Relaxed point defects in Sc2Ta2Hf4C7 (C2/m)

Each is one defect in a periodic cell, named by the atoms that it adds and removes. Nearby atoms may have rearranged, and its site needn't be the most stable one. Unless it was free, the lattice is the bulk crystal's, which may come from another functional.

O in place of one C atom (C62Hf36OSc18Ta18), relaxed in r2SCAN:
135
Lattice="0 9.7628 0 8.4598 -4.8814 -0.0014 10.3442 -14.6441 -21.3179" pbc="T T T"
C 15.987 -14.644 -21.315
Sc 16.925 -16.269 -20.062
Sc 11.291 -13.014 -20.069
Sc 16.925 -13.019 -20.062
Sc 14.101 -11.386 -20.069
Sc 14.101 -8.14 -20.069
Sc 11.291 -6.512 -20.069
Sc 14.102 -14.644 -19.992
Sc 11.285 -9.763 -19.994
Sc 16.893 -9.763 -19.982
C 15.034 -13.033 -18.48
C 12.214 -11.376 -18.491
C 9.425 -9.763 -18.475
C 15.063 -9.763 -18.484
C 12.214 -8.15 -18.491
C 9.403 -6.485 -18.499
C 15.034 -6.492 -18.48
C 12.228 -4.881 -18.501
C 9.403 -3.277 -18.499
Ta 16.153 -14.644 -17.387
Ta 13.078 -12.873 -17.396
Ta 10.261 -11.536 -17.393
Ta 15.895 -11.534 -17.391
Ta 13.327 -9.763 -17.389
Ta 10.261 -7.989 -17.393
Ta 15.895 -7.992 -17.391
Ta 13.078 -6.652 -17.396
Ta 10.506 -4.881 -17.391
C 11.287 -13.016 -16.061
C 8.468 -11.393 -16.06
C 14.106 -11.391 -16.062
C 8.468 -8.133 -16.06
C 14.106 -8.135 -16.062
C 11.287 -6.51 -16.061
Hf 15.088 -12.948 -14.669
Hf 12.268 -11.459 -14.669
Hf 12.268 -8.067 -14.669
Hf 9.449 -6.577 -14.669
Hf 15.088 -6.578 -14.669
Hf 9.449 -3.186 -14.669
Hf 9.327 -9.763 -14.629
Hf 14.966 -9.763 -14.628
Hf 12.148 -4.881 -14.631
C 13.165 -13.004 -13.358
C 10.346 -11.403 -13.357
C 7.524 -9.763 -13.36
C 13.163 -9.763 -13.361
C 10.346 -8.122 -13.357
C 7.525 -6.522 -13.357
C 13.165 -6.522 -13.358
C 10.343 -4.881 -13.361
C 7.525 -3.241 -13.357
Hf 11.355 -9.763 -12.069
Hf 8.537 -4.881 -12.07
Hf 14.176 -4.881 -12.071
Hf 14.061 -11.454 -12.027
Hf 8.422 -8.072 -12.026
Hf 14.061 -8.072 -12.027
Hf 11.242 -6.572 -12.027
Hf 11.242 -3.191 -12.027
Hf 8.422 -1.691 -12.026
C 12.222 -11.39 -10.66
C 6.582 -8.136 -10.659
C 12.222 -8.136 -10.66
C 9.402 -6.509 -10.66
C 9.402 -3.254 -10.66
C 6.582 -1.627 -10.659
Hf 10.382 -8.072 -9.293
Hf 7.562 -6.572 -9.293
Hf 7.562 -3.191 -9.293
Hf 4.743 -1.691 -9.293
Hf 10.382 -1.691 -9.293
Hf 7.449 0 -9.25
Hf 4.743 1.691 -9.293
Hf 4.628 -4.881 -9.248
Hf 10.267 -4.881 -9.25
C 11.279 -6.522 -7.962
C 8.461 -4.881 -7.959
C 5.639 -3.241 -7.961
C 11.279 -3.241 -7.962
C 8.458 -1.641 -7.962
C 5.641 0 -7.959
C 11.28 0 -7.959
C 8.458 1.641 -7.962
C 5.639 3.241 -7.961
Hf 9.355 -6.577 -6.651
Hf 6.656 -4.881 -6.689
Hf 3.716 -3.185 -6.651
Hf 9.355 -3.186 -6.651
Hf 3.838 0 -6.691
Hf 9.477 0 -6.691
Hf 3.716 3.185 -6.651
Hf 6.536 -1.696 -6.65
Hf 6.536 1.696 -6.65
C 7.517 -3.253 -5.259
C 4.698 -1.628 -5.258
C 10.336 -1.63 -5.259
C 4.698 1.628 -5.258
C 10.336 1.63 -5.259
C 7.517 3.253 -5.259
Ta 8.298 -4.881 -3.928
Ta 5.726 -3.111 -3.923
Ta 2.909 -1.771 -3.929
Ta 8.543 -1.773 -3.926
Ta 5.477 0 -3.931
Ta 2.909 1.771 -3.929
Ta 8.543 1.773 -3.926
Ta 5.726 3.111 -3.923
Ta 2.651 4.881 -3.932
C 9.401 -6.485 -2.82
C 6.576 -4.881 -2.819
C 3.77 -3.271 -2.839
C 9.401 -3.277 -2.82
C 6.59 -1.613 -2.829
C 3.741 0 -2.835
C 9.379 0 -2.844
C 6.59 1.613 -2.829
C 3.77 3.271 -2.839
Sc 4.703 -1.623 -1.25
Sc 1.911 0 -1.337
Sc 7.519 0 -1.326
Sc 4.703 1.623 -1.25
Sc 1.879 3.256 -1.257
Sc 4.702 4.881 -1.328
Sc 1.879 6.506 -1.257
Sc 7.513 -3.251 -1.25
Sc 7.513 3.251 -1.25
C 5.669 -3.268 0
O 0 0 0
C 2.79 1.613 -0.001
C 0 3.21 0
C 5.669 3.268 0
C 2.817 4.881 -0.004
C 0 6.553 0
C 2.79 8.15 -0.001
